Relaxed structures from a DFT study of one HF molecule in organosilicate glass (SiCOH) with CH2 as a quarter of its bridges (modelled as Si32C16O48H32)

They can include metastable forms, forms that only their symmetry keeps from distorting, and reference structures, such as a clean host or a free molecule. Many lattices were held, and may come from another functional. Learned potentials proposed many of the starting structures, and made any amorphous part.

A cell of the film with one added HF (16 C, 1 F, 33 H, 48 O and 32 Si atoms), relaxed in r2SCAN+rVV10:
130
Lattice="12.08 0.0068 0.0927 0.0092 11.5785 -0.2185 0.0942 -0.2168 11.8765" pbc="T T T"
O 9.277 9.746 -0.113
O 8.754 7.15 0.073
O 8.556 0.669 0.196
O 2.399 2.072 0.339
H 1.133 9.613 0.338
H 10.35 4.035 0.365
C 6.642 5.347 0.482
Si 8.487 5.627 0.679
H 3.883 6.581 0.696
O 11.164 7.974 0.7
Si 1.522 3.296 0.95
Si 3.247 0.846 0.994
O 4.718 1.349 1.38
H 2.437 9.016 1.371
C 1.396 9.356 1.364
Si 11.39 1.49 1.639
Si 8.273 1.044 1.761
O 7.13 2.219 1.759
C 4.025 6.429 1.779
O 1.093 6.564 1.778
Si 0.248 7.973 1.761
O 0.32 2.722 1.866
O 2.413 4.225 1.887
H 6.864 10.679 1.901
Si 5.54 5.346 1.997
O 11.946 0.082 2.223
H 4.264 7.417 2.194
O 2.49 0.324 2.328
Si 1.243 10.895 2.345
Si 5.633 2.252 2.402
H 9.607 2.906 2.436
O 5.154 3.798 2.373
Si 2.408 5.766 2.355
C 9.794 1.826 2.452
C 9.093 5.736 2.454
H 9.645 6.685 2.48
C 7.63 11.178 2.517
H 9.841 4.964 2.676
H 8.429 10.441 2.679
O 6.359 5.967 3.28
F 3.874 9.391 3.288
H 10.639 8.865 3.414
H 9.908 1.552 3.51
C 11.549 8.259 3.534
Si 7.876 5.782 3.851
H 3.224 8.948 3.853
O 1.109 10.567 3.942
O 2.23 5.659 3.974
H 11.251 7.307 3.991
C 5.604 1.472 4.082
H 4.593 1.087 4.277
H 5.683 9.525 4.32
Si 6.844 0.085 4.365
H 7.947 8.1 4.612
O 2.055 8.219 4.572
Si 0.648 9.138 4.573
O 7.988 4.347 4.663
H 5.784 2.246 4.841
C 8.193 7.143 5.083
C 6.186 10.169 5.05
Si 2.154 6.687 5.186
O 8.118 0.593 5.307
H 9.279 7.162 5.274
H 7.096 9.644 5.369
O 0.816 6.511 6.082
O 3.458 6.521 6.094
H 0.519 1.891 6.208
Si 8.296 4.116 6.237
C 0.098 9.272 6.326
H 0.777 3.627 6.422
O 9.914 4.022 6.46
H 11.16 9.684 6.468
O 4.048 9.01 6.623
Si 5.136 10.228 6.558
Si 8.364 1.26 6.75
O 7.648 2.722 6.76
Si 7.445 6.902 6.773
H 0.763 9.976 6.845
C 0.407 2.721 6.918
O 5.849 7.143 6.859
O 4.324 0.06 6.952
O 9.954 1.471 7.024
O 7.649 5.312 7.09
Si 4.311 7.474 7.081
Si 0.208 7.608 7.144
Si 10.688 2.901 7.372
O 10.846 7.037 7.634
H 8.494 8.92 7.686
O 7.788 0.366 7.946
O 6.037 10.051 7.928
C 8.241 7.932 8.09
O 2.893 1.846 8.195
Si 3.89 0.601 8.436
Si 1.406 2.444 8.446
O 1.218 7.72 8.4
O 3.809 7.212 8.604
Si 9.713 7.127 8.797
Si 6.754 11.254 8.767
O 10.387 3.254 8.948
H 7.495 8.098 8.876
O 3.058 10.973 8.93
H 10.587 10.384 9.026
O 1.668 3.91 9.097
H 9.936 0.434 9.189
H 5.829 1.929 9.198
O 9.279 5.639 9.274
C 5.434 0.93 9.428
O 0.582 1.452 9.44
Si 2.434 7.47 9.432
C 10.372 11.262 9.649
Si 10.227 4.522 9.968
O 10.399 7.917 10.048
O 7.621 10.585 9.968
O 11.674 5.282 10.085
Si 1.124 4.861 10.277
O 2.635 8.789 10.347
Si 2.516 10.406 10.336
O 2.066 6.187 10.363
Si 11.923 0.408 10.53
H 5.205 0.914 10.5
O 0.956 10.812 10.538
Si 9.002 10.827 10.829
O 3.417 11.024 11.542
H 8.951 3.183 11.567
O 1.088 4.004 11.63
C 9.572 4.088 11.631
Si 9.984 8.029 11.615
H 6.397 5.92 11.674
H 6.573 4.181 11.832
O 11.508 1.186 11.891

A cell of the film with one added HF (16 C, 1 F, 33 H, 48 O and 32 Si atoms), relaxed in r2SCAN+rVV10:
130
Lattice="11.8382 0.1619 0.2626 0.1612 11.999 0.07 0.2624 0.0721 12.0268" pbc="T T T"
C 9.427 9.147 0.265
O 8.12 4.068 0.468
F 0.722 7.82 0.45
H 1.356 8.526 0.616
O 4.853 1.45 0.814
H 9.817 10.053 0.752
H 1.354 0.92 0.891
O 8.364 6.616 0.931
O 2.342 9.748 0.966
H 7.468 11.521 1.056
H 4.156 3.88 1.38
Si 5.927 9.693 1.54
Si 8.551 8.113 1.565
H 7.328 2.485 1.746
Si 8.093 5.183 1.652
C 6.722 11.337 1.838
O 7.056 8.617 1.983
Si 5.646 0.896 2.141
H 1.13 4.909 2.146
H 10.35 4.848 2.446
O 6.649 5.12 2.38
O 4.593 9.512 2.449
C 4.117 4.08 2.458
H 2.469 7.375 2.509
Si 2.984 9.668 2.482
C 6.726 2.286 2.64
H 3.961 5.169 2.557
H 0.281 3.492 2.784
H 7.307 11.147 2.756
O 2.358 1.733 2.86
H 10.601 8.253 2.856
C 1.06 4.23 3.006
C 9.385 4.972 2.959
Si 5.854 3.87 3.133
C 9.559 8.037 3.135
H 1.107 8.307 3.096
C 2.196 8.193 3.193
O 2.575 11.076 3.163
Si 2.654 3.309 3.264
O 4.62 0.549 3.379
H 7.419 1.991 3.433
H 9.224 4.056 3.543
Si 3.019 0.467 3.665
H 9.241 8.856 3.796
Si 9.662 6.438 4.094
Si 0.638 5.176 4.527
O 11.203 6.33 4.637
O 3.025 3.298 4.863
O 1.922 6.075 4.942
Si 2.486 7.586 4.89
C 6.049 4.104 4.985
H 6.897 0.752 5.106
H 7.023 4.617 5.061
H 5.303 4.839 5.327
O 4.065 7.538 5.274
C 2.626 0.591 5.448
O 8.683 6.413 5.416
H 1.541 0.45 5.551
H 8.252 1.773 5.607
O 0.341 4.134 5.745
C 7.291 1.354 5.938
O 1.722 8.544 5.942
H 8.935 10.651 5.858
Si 3.117 2.237 6.096
H 3.262 11.769 6.06
O 6.517 7.664 6.157
Si 6.133 2.767 6.286
Si 4.98 7.973 6.524
O 4.64 2.2 6.641
Si 7.903 7.022 6.699
O 4.751 9.543 6.838
H 10.01 11.62 6.84
C 9.123 10.965 6.897
O 2.119 2.816 7.244
Si 0.987 3.975 7.216
O 11.183 9.037 7.238
Si 0.924 8.913 7.287
O 8.746 8.184 7.426
Si 7.753 12.141 7.377
O 6.724 3.415 7.664
O 1.663 5.372 7.695
O 1.322 10.441 7.682
O 6.326 11.415 7.651
O 7.572 5.892 7.811
Si 9.705 9.439 7.778
O 4.545 7.169 7.851
Si 5.055 10.551 8.074
O 3.727 11.436 8.332
O 11.633 3.775 8.511
O 1.303 7.856 8.463
Si 6.875 4.678 8.633
O 8.028 0.865 8.709
Si 2.194 11.17 8.849
Si 1.578 6.338 9.004
O 1.445 0.634 9.187
O 5.396 5.092 9.173
Si 4.573 6.474 9.307
H 3.882 2.235 9.447
O 9.845 9.637 9.395
O 5.355 9.754 9.437
O 3.031 6.269 9.757
O 7.769 4.282 9.911
Si 11.645 4.081 10.116
H 11.167 6.446 10.178
H 2.778 9.19 10.183
Si 7.655 0.702 10.27
C 2.139 10.07 10.311
C 12.081 5.867 10.385
O 5.338 7.375 10.416
O 7.613 8.777 10.353
H 1.109 9.703 10.417
O 6.055 0.683 10.491
Si 1.784 1.575 10.51
C 3.568 2.119 10.493
O 0.884 2.925 10.538
Si 6.014 8.833 10.578
O 10.201 3.708 10.704
Si 8.884 9.738 10.71
H 3.625 3.118 10.946
O 8.413 11.294 10.889
Si 8.646 3.528 11.032
O 8.288 1.943 11.095
H 0.504 5.907 11.168
Si 4.713 0.974 11.361
O 4.136 11.544 11.692
Si 2.611 10.98 11.817
H 0.317 0.241 11.957
C 1.39 0.479 11.975
O 5.745 9.418 12.045
H 10.581 8.616 12.056

A cell of the film with one added HF (16 C, 1 F, 33 H, 48 O and 32 Si atoms), relaxed in r2SCAN+rVV10:
130
Lattice="11.8382 0.1619 0.2626 0.1612 11.999 0.07 0.2624 0.0721 12.0268" pbc="T T T"
O 8.097 4.062 0.472
H 9.899 10.013 0.74
O 4.804 1.418 0.814
H 1.399 0.933 0.879
O 8.357 6.61 0.948
O 2.414 9.828 0.98
H 7.482 11.55 1.075
H 4.089 3.833 1.382
F 4.83 6.833 1.398
Si 8.064 5.176 1.649
Si 8.565 8.117 1.568
Si 5.936 9.707 1.551
H 7.28 2.488 1.714
H 5.519 6.259 1.741
C 6.733 11.353 1.851
O 7.083 8.638 1.979
Si 5.615 0.888 2.138
H 1.109 4.838 2.142
O 6.563 5.142 2.318
C 4.061 4.026 2.462
H 10.262 4.749 2.514
H 2.625 7.347 2.472
O 4.628 9.564 2.489
Si 3.008 9.66 2.474
C 6.693 2.298 2.619
H 3.855 5.105 2.562
H 0.238 3.448 2.816
H 7.309 11.176 2.776
O 2.309 1.669 2.908
H 10.599 8.26 2.924
C 1.029 4.18 3.017
C 9.297 4.944 3.005
H 1.166 8.214 2.967
Si 5.797 3.853 3.122
C 2.25 8.143 3.134
C 9.549 8.025 3.153
Si 2.613 3.245 3.284
O 2.572 11.008 3.271
O 4.602 0.549 3.387
H 7.399 2.005 3.401
H 9.08 4.053 3.61
Si 3.008 0.418 3.712
H 9.2 8.832 3.812
Si 9.635 6.423 4.113
Si 0.628 5.157 4.524
O 11.183 6.295 4.615
O 3 3.277 4.878
O 1.904 6.068 4.926
Si 2.479 7.579 4.852
C 6.024 4.122 4.963
H 6.993 4.646 5.03
H 6.927 0.795 5.096
H 5.272 4.851 5.306
O 4.048 7.532 5.283
O 8.678 6.41 5.446
C 2.65 0.57 5.5
H 1.572 0.4 5.621
H 8.265 1.825 5.627
O 0.331 4.13 5.754
H 8.931 10.663 5.847
C 7.302 1.393 5.938
O 1.69 8.549 5.883
Si 3.113 2.228 6.121
H 3.313 11.764 6.108
O 6.508 7.658 6.152
Si 6.128 2.793 6.282
Si 4.971 7.972 6.524
O 4.641 2.23 6.654
Si 7.893 7.038 6.718
O 4.757 9.543 6.842
H 10.007 11.638 6.822
C 9.121 10.984 6.883
Si 0.985 3.975 7.222
Si 0.929 8.924 7.247
O 11.18 9.056 7.231
Si 7.593 0.163 7.298
O 2.106 2.809 7.262
O 8.735 8.212 7.423
O 6.725 3.46 7.646
O 6.316 11.451 7.619
O 1.681 5.365 7.69
O 1.342 10.443 7.659
O 7.573 5.927 7.849
Si 9.703 9.463 7.771
O 4.551 7.164 7.852
Si 5.07 10.559 8.071
O 3.736 11.425 8.348
O 1.317 7.858 8.416
O 11.62 3.805 8.517
Si 6.874 4.697 8.647
O 8.044 0.863 8.707
Si 2.197 11.161 8.849
Si 1.598 6.353 8.979
O 1.457 0.635 9.179
O 5.401 5.107 9.204
Si 4.582 6.495 9.32
H 3.891 2.259 9.417
O 9.84 9.656 9.389
O 5.426 9.776 9.424
O 3.035 6.292 9.758
O 7.771 4.266 9.912
Si 11.658 4.106 10.121
H 11.187 6.471 10.189
H 2.756 9.179 10.191
Si 7.684 0.711 10.273
C 2.12 10.063 10.311
C 12.107 5.897 10.38
O 5.341 7.408 10.413
O 7.635 8.759 10.392
H 1.088 9.705 10.422
O 6.09 0.745 10.497
Si 1.801 1.587 10.496
C 3.58 2.154 10.466
O 0.89 2.936 10.524
Si 6.031 8.853 10.594
O 10.214 3.779 10.736
Si 8.894 9.741 10.715
H 3.637 3.158 10.906
O 8.418 11.294 10.902
Si 8.662 3.534 11.033
O 8.36 1.94 11.088
H 0.547 5.919 11.163
Si 4.714 0.992 11.328
O 4.139 11.555 11.555
Si 2.628 10.982 11.804
H 0.346 0.267 11.964
C 1.42 0.499 11.963
H 10.584 8.563 12.009
O 5.769 9.478 12.043
C 9.726 9.198 12.284

A cell of the film with one added HF (16 C, 1 F, 33 H, 48 O and 32 Si atoms), relaxed in r2SCAN+rVV10:
130
Lattice="11.8382 0.1619 0.2626 0.1612 11.999 0.07 0.2624 0.0721 12.0268" pbc="T T T"
F 2.408 6.042 0.349
C 9.439 9.134 0.27
O 8.12 4.059 0.479
O 4.815 1.423 0.813
H 9.855 10.029 0.754
H 1.403 0.945 0.881
O 8.371 6.606 0.941
O 2.404 9.824 0.971
H 7.444 11.516 1.042
H 4.131 3.851 1.385
Si 8.547 8.106 1.573
Si 5.91 9.684 1.554
H 7.306 2.472 1.731
Si 8.085 5.173 1.663
C 6.708 11.329 1.833
O 7.053 8.611 1.973
Si 5.622 0.884 2.137
H 1.15 4.875 2.141
O 6.637 5.112 2.379
C 4.105 4.055 2.462
H 10.339 4.832 2.466
H 3.931 5.142 2.543
H 2.467 7.368 2.455
O 4.599 9.501 2.485
Si 2.98 9.664 2.472
C 6.709 2.274 2.628
H 7.303 11.148 2.745
H 0.273 3.479 2.801
O 2.342 1.706 2.892
H 10.577 8.291 2.923
C 1.058 4.214 3.014
C 9.373 4.962 2.974
H 1.1 8.3 3.045
Si 5.839 3.857 3.128
C 9.534 8.035 3.159
C 2.188 8.174 3.151
O 2.574 11.036 3.24
Si 2.646 3.286 3.277
O 4.612 0.538 3.386
H 7.407 1.974 3.414
H 9.207 4.048 3.56
Si 3.014 0.441 3.694
H 9.171 8.834 3.821
Si 9.652 6.428 4.107
Si 0.639 5.176 4.522
O 11.196 6.323 4.635
O 3.023 3.291 4.877
O 1.913 6.083 4.948
Si 2.472 7.595 4.854
C 6.046 4.096 4.981
H 6.907 0.756 5.105
H 7.019 4.612 5.052
H 5.298 4.83 5.321
O 4.05 7.554 5.26
O 8.675 6.403 5.431
C 2.64 0.582 5.479
H 1.558 0.43 5.59
H 8.257 1.78 5.616
O 0.347 4.144 5.751
C 7.296 1.355 5.94
O 1.707 8.565 5.903
H 8.958 10.657 5.855
Si 3.122 2.231 6.111
H 3.288 11.766 6.088
O 6.498 7.637 6.175
Si 6.135 2.765 6.286
Si 4.961 7.974 6.514
O 4.645 2.208 6.659
Si 7.895 7.016 6.71
O 4.759 9.542 6.842
C 9.134 10.966 6.897
H 10.023 11.619 6.855
Si 0.999 3.976 7.215
O 2.119 2.811 7.257
Si 0.932 8.929 7.26
O 11.184 9.029 7.252
O 8.735 8.19 7.422
Si 7.762 12.141 7.378
O 6.737 3.417 7.66
O 1.707 5.36 7.705
O 1.326 10.452 7.67
O 6.335 11.416 7.659
O 7.579 5.896 7.837
O 4.493 7.17 7.84
Si 9.702 9.439 7.779
Si 5.062 10.551 8.078
O 3.732 11.429 8.339
O 1.339 7.863 8.428
O 11.632 3.81 8.506
Si 6.875 4.672 8.637
O 8.054 0.86 8.707
Si 2.194 11.174 8.849
Si 1.581 6.353 8.978
O 1.456 0.647 9.179
O 5.383 5.092 9.152
Si 4.588 6.484 9.29
H 3.889 2.288 9.432
O 9.83 9.631 9.399
O 5.372 9.746 9.434
O 3.034 6.288 9.794
O 7.741 4.27 9.931
Si 11.65 4.105 10.111
H 11.174 6.471 10.162
H 2.758 9.194 10.189
Si 7.681 0.714 10.27
C 2.121 10.077 10.31
C 12.091 5.9 10.374
O 5.341 7.372 10.408
O 7.61 8.771 10.39
H 1.089 9.72 10.426
O 6.085 0.745 10.488
Si 1.798 1.595 10.5
C 3.578 2.161 10.479
O 0.883 2.943 10.522
Si 6.009 8.836 10.594
O 10.199 3.777 10.7
Si 8.881 9.739 10.721
H 3.628 3.154 10.945
O 8.41 11.294 10.898
Si 8.654 3.536 11.039
O 8.352 1.941 11.087
H 0.508 5.925 11.162
Si 4.716 0.996 11.332
H 2.856 6.198 11.442
O 4.147 11.555 11.568
Si 2.63 10.991 11.807
H 0.349 0.271 11.971
C 1.422 0.507 11.966
H 10.571 8.583 12.033
O 5.717 9.409 12.058

A cell of the film with one added HF (16 C, 1 F, 33 H, 48 O and 32 Si atoms), relaxed in r2SCAN+rVV10:
130
Lattice="11.8382 0.1619 0.2626 0.1612 11.999 0.07 0.2624 0.0721 12.0268" pbc="T T T"
O 8.096 4.062 0.463
H 9.862 10.018 0.736
O 4.821 1.427 0.82
H 1.409 0.948 0.886
O 8.358 6.606 0.929
O 2.398 9.822 0.987
H 7.447 11.519 1.041
H 4.136 3.858 1.392
Si 8.549 8.103 1.56
Si 5.919 9.685 1.554
H 7.308 2.475 1.732
Si 8.076 5.173 1.65
C 6.714 11.331 1.835
O 7.061 8.614 1.978
Si 5.63 0.885 2.143
H 1.103 4.839 2.139
H 10.334 4.847 2.428
O 6.629 5.113 2.374
C 4.102 4.057 2.47
H 2.502 7.357 2.484
O 4.606 9.497 2.485
Si 2.99 9.665 2.482
C 6.714 2.276 2.632
H 3.939 5.144 2.574
H 7.312 11.15 2.745
H 0.259 3.447 2.841
O 2.353 1.699 2.896
H 10.594 8.264 2.89
C 1.046 4.19 3.022
C 9.372 4.959 2.951
Si 5.846 3.856 3.133
C 9.549 8.026 3.138
H 1.116 8.282 3.051
C 2.203 8.167 3.166
Si 2.647 3.276 3.283
O 2.585 11.028 3.261
O 4.618 0.537 3.393
H 7.417 1.982 3.417
H 9.235 4.038 3.533
Si 3.022 0.438 3.707
H 9.209 8.835 3.8
Si 9.644 6.42 4.087
Si 0.637 5.18 4.514
O 11.19 6.309 4.63
O 3.004 3.299 4.885
Si 2.48 7.588 4.876
C 6.053 4.094 4.982
H 7.036 4.591 5.048
O 1.908 6.072 4.952
H 6.862 0.736 5.11
F 10.372 2.587 5.259
H 5.32 4.841 5.327
O 4.053 7.532 5.278
O 8.677 6.399 5.412
C 2.635 0.592 5.488
H 1.55 0.449 5.584
H 8.238 1.747 5.593
H 11.008 3.203 5.626
O 0.321 4.128 5.755
H 8.918 10.637 5.843
C 7.275 1.338 5.932
O 1.71 8.554 5.917
Si 3.122 2.238 6.119
O 6.515 7.659 6.143
H 3.27 11.775 6.108
Si 6.141 2.76 6.286
Si 4.98 7.969 6.52
O 4.64 2.224 6.666
Si 7.899 7.02 6.692
O 4.753 9.536 6.843
H 10.001 11.62 6.798
C 9.121 10.959 6.877
Si 0.997 3.987 7.238
O 11.188 9.036 7.242
O 2.114 2.826 7.262
Si 0.931 8.929 7.272
O 8.749 8.182 7.409
Si 7.756 12.134 7.37
O 6.745 3.413 7.657
O 1.665 5.392 7.677
O 1.33 10.452 7.676
O 6.336 11.4 7.675
O 7.572 5.898 7.811
O 4.561 7.157 7.849
Si 9.703 9.442 7.765
Si 5.059 10.541 8.084
O 3.733 11.427 8.34
O 1.329 7.871 8.445
O 11.625 3.809 8.516
Si 6.889 4.672 8.628
O 8.052 0.854 8.698
Si 2.197 11.172 8.856
Si 1.6 6.359 8.988
O 1.464 0.648 9.184
O 5.41 5.081 9.176
Si 4.593 6.467 9.306
H 3.907 2.252 9.426
O 9.83 9.632 9.385
O 5.348 9.734 9.443
O 3.045 6.264 9.748
O 7.793 4.279 9.9
Si 11.66 4.105 10.126
H 11.19 6.473 10.187
H 2.753 9.191 10.197
Si 7.686 0.71 10.262
C 2.123 10.078 10.321
C 12.107 5.896 10.382
O 5.346 7.361 10.424
O 7.606 8.779 10.373
H 1.088 9.728 10.434
O 6.091 0.728 10.497
Si 1.812 1.594 10.504
C 3.594 2.149 10.474
O 0.908 2.948 10.52
Si 6.006 8.827 10.594
O 10.222 3.763 10.737
Si 8.88 9.739 10.706
H 3.656 3.151 10.916
O 8.424 11.296 10.895
Si 8.664 3.535 11.031
O 8.352 1.943 11.075
H 0.541 5.917 11.167
Si 4.726 0.988 11.341
O 4.151 11.551 11.592
Si 2.631 10.99 11.818
H 0.354 0.28 11.976
C 1.428 0.51 11.972
H 10.565 8.569 12.013
O 5.728 9.407 12.06
C 9.701 9.198 12.28

A cell of the film with one added HF (16 C, 1 F, 33 H, 48 O and 32 Si atoms), relaxed in r2SCAN+rVV10:
130
Lattice="11.8382 0.1619 0.2626 0.1612 11.999 0.07 0.2624 0.0721 12.0268" pbc="T T T"
C 9.438 9.14 0.298
O 8.108 4.066 0.5
O 4.804 1.432 0.832
H 9.857 10.032 0.786
H 1.409 0.969 0.886
O 8.363 6.614 0.97
O 2.395 9.857 1.011
H 7.446 11.53 1.035
H 4.127 3.869 1.409
Si 8.542 8.115 1.601
Si 5.913 9.698 1.565
Si 8.076 5.18 1.685
H 7.287 2.479 1.758
C 6.718 11.34 1.831
O 7.04 8.616 1.991
Si 5.62 0.882 2.146
H 1.101 4.837 2.15
O 6.623 5.115 2.398
C 4.09 4.066 2.488
H 10.323 4.824 2.491
H 2.487 7.366 2.494
O 4.602 9.55 2.515
Si 2.987 9.667 2.496
H 3.922 5.152 2.593
C 6.689 2.278 2.655
H 7.321 11.162 2.738
H 0.256 3.444 2.845
O 2.351 1.697 2.918
C 1.038 4.189 3.034
C 9.359 4.968 3.001
H 10.542 8.368 3.002
H 1.112 8.303 3.075
Si 5.83 3.865 3.156
C 9.507 8.054 3.199
C 2.2 8.178 3.179
Si 2.637 3.283 3.302
O 2.527 11.027 3.307
O 4.606 0.492 3.386
H 7.39 1.975 3.439
H 9.187 4.059 3.594
Si 3.022 0.448 3.736
H 0.907 10.866 3.717
H 9.096 8.826 3.864
Si 9.65 6.44 4.127
F 11.821 10.892 4.17
Si 0.629 5.174 4.535
O 11.206 6.337 4.626
O 3.014 3.293 4.898
O 1.92 6.068 4.936
Si 2.477 7.584 4.887
C 6.037 4.103 5.007
H 6.883 0.753 5.133
H 7.01 4.62 5.075
H 5.291 4.839 5.349
O 4.053 7.54 5.289
C 2.646 0.591 5.517
O 8.698 6.393 5.466
H 1.564 0.431 5.626
H 8.24 1.775 5.625
O 0.323 4.146 5.761
O 1.706 8.544 5.933
H 8.963 10.657 5.872
C 7.28 1.355 5.962
Si 3.113 2.249 6.146
H 3.298 11.783 6.133
O 6.514 7.636 6.16
Si 6.132 2.774 6.316
Si 4.981 7.962 6.535
O 4.634 2.234 6.695
Si 7.902 7.021 6.729
O 4.773 9.532 6.86
C 9.136 10.972 6.913
H 10.025 11.623 6.857
Si 0.968 3.992 7.232
O 2.095 2.83 7.276
Si 0.926 8.924 7.286
O 11.181 9.024 7.28
O 8.727 8.202 7.444
Si 7.764 12.14 7.397
O 6.747 3.425 7.681
O 1.658 5.386 7.699
O 1.332 10.448 7.686
O 6.338 11.414 7.685
Si 9.701 9.446 7.798
O 7.576 5.908 7.857
O 4.553 7.155 7.864
Si 5.069 10.54 8.099
O 3.737 11.417 8.355
O 11.607 3.818 8.528
O 1.333 7.872 8.463
O 8.053 0.865 8.726
Si 6.886 4.679 8.663
Si 2.198 11.168 8.865
Si 1.594 6.356 9.002
O 1.468 0.646 9.189
O 5.402 5.083 9.2
Si 4.583 6.469 9.323
H 3.908 2.258 9.429
O 9.823 9.633 9.421
O 5.372 9.742 9.46
O 3.038 6.266 9.769
O 7.78 4.277 9.939
Si 11.653 4.111 10.133
H 11.183 6.479 10.207
H 2.75 9.193 10.218
Si 7.686 0.717 10.289
C 2.119 10.08 10.336
C 12.1 5.901 10.401
O 5.34 7.366 10.438
O 7.606 8.777 10.431
H 1.084 9.729 10.448
O 6.091 0.74 10.515
Si 1.81 1.603 10.502
C 3.591 2.158 10.476
O 0.905 2.953 10.522
Si 6.003 8.828 10.62
Si 8.882 9.742 10.746
O 10.219 3.763 10.757
H 3.651 3.163 10.914
O 8.418 11.3 10.919
O 8.35 1.946 11.11
Si 8.664 3.539 11.064
H 0.534 5.917 11.186
Si 4.72 0.999 11.347
O 4.146 11.561 11.592
Si 2.626 11.006 11.823
H 0.351 0.297 11.984
C 1.425 0.525 11.975
H 10.568 8.585 12.064
O 5.693 9.406 12.084

A cell of the film with one added HF (16 C, 1 F, 33 H, 48 O and 32 Si atoms), relaxed in r2SCAN+rVV10:
130
Lattice="11.8382 0.1619 0.2626 0.1612 11.999 0.07 0.2624 0.0721 12.0268" pbc="T T T"
O 8.09 4.031 0.444
H 9.905 9.977 0.688
O 4.834 1.396 0.79
H 1.443 0.929 0.885
O 8.381 6.577 0.896
O 2.442 9.803 0.954
H 7.485 11.505 1.046
H 4.17 3.859 1.373
Si 8.568 8.078 1.52
Si 5.94 9.677 1.525
Si 8.098 5.148 1.625
H 7.328 2.469 1.716
C 6.736 11.318 1.826
O 7.078 8.594 1.924
Si 5.647 0.873 2.118
H 1.153 4.895 2.133
H 10.367 4.813 2.401
O 6.665 5.103 2.377
C 4.132 4.066 2.45
H 3.98 5.156 2.544
H 2.481 7.374 2.486
O 4.632 9.487 2.465
Si 3.017 9.669 2.459
C 6.728 2.267 2.61
H 7.316 11.133 2.748
H 0.296 3.492 2.789
O 2.379 1.723 2.856
C 9.404 4.935 2.917
H 10.591 8.274 2.888
C 1.081 4.227 3.001
Si 5.867 3.848 3.123
C 9.547 8.009 3.11
H 1.122 8.331 3.06
C 2.208 8.196 3.164
O 2.607 11.05 3.201
Si 2.67 3.298 3.261
O 4.636 0.539 3.371
H 7.424 1.961 3.397
H 9.248 4.018 3.502
Si 3.036 0.455 3.668
H 9.173 8.804 3.771
Si 9.664 6.4 4.056
Si 0.649 5.18 4.517
O 11.204 6.318 4.601
O 3.03 3.307 4.86
O 1.907 6.107 4.947
Si 2.493 7.609 4.869
C 6.063 4.074 4.978
H 6.948 0.75 5.065
H 7.042 4.577 5.055
H 5.322 4.815 5.318
O 4.071 7.539 5.257
C 2.61 0.605 5.437
O 8.678 6.354 5.369
H 1.515 0.521 5.475
H 8.283 1.766 5.632
O 0.347 4.142 5.734
C 7.312 1.337 5.919
O 1.746 8.594 5.925
H 8.506 10.364 5.863
Si 3.115 2.236 6.087
O 6.548 7.648 6.126
H 3.19 11.77 6.071
Si 6.136 2.729 6.273
H 9.803 11.396 6.441
Si 5.011 7.962 6.494
O 4.64 2.172 6.618
Si 7.911 6.951 6.665
F 11.409 0.505 6.806
O 4.803 9.534 6.805
C 8.939 10.802 6.776
O 2.13 2.828 7.244
Si 0.991 3.976 7.204
Si 0.898 8.923 7.247
O 11.166 9.07 7.172
H 12.111 11.831 7.284
Si 7.733 12.101 7.344
O 8.801 8.045 7.438
O 6.698 3.348 7.677
O 1.668 5.382 7.673
Si 9.663 9.386 7.721
O 1.241 10.48 7.686
O 6.261 11.488 7.664
O 7.543 5.817 7.752
O 4.582 7.161 7.825
Si 5.049 10.539 8.054
O 3.687 11.371 8.298
O 1.283 7.873 8.424
O 11.639 3.801 8.509
Si 6.86 4.629 8.617
O 8.093 0.784 8.667
Si 2.179 11.156 8.868
Si 1.59 6.357 8.967
O 1.463 0.634 9.192
O 5.391 5.075 9.167
Si 4.593 6.473 9.284
O 9.825 9.632 9.333
H 3.897 2.256 9.402
O 5.369 9.737 9.409
O 3.041 6.305 9.723
O 7.774 4.256 9.887
Si 11.668 4.1 10.111
Si 7.711 0.685 10.231
H 11.191 6.461 10.195
H 2.739 9.164 10.19
O 7.616 8.763 10.345
C 2.107 10.05 10.313
C 12.115 5.892 10.378
O 5.352 7.366 10.401
H 1.075 9.702 10.446
O 6.114 0.732 10.463
Si 1.817 1.592 10.505
C 3.6 2.147 10.455
O 0.899 2.934 10.527
Si 6.017 8.829 10.566
O 10.221 3.784 10.719
Si 8.895 9.721 10.672
H 3.668 3.149 10.898
O 8.432 11.272 10.889
O 8.388 1.921 11.031
Si 8.669 3.52 11.005
H 0.558 5.91 11.161
Si 4.743 0.98 11.302
O 4.159 11.542 11.518
Si 2.648 10.978 11.795
H 0.376 0.269 11.986
C 1.45 0.497 11.971
H 10.581 8.521 11.958
O 5.741 9.421 12.028
C 9.728 9.163 12.234
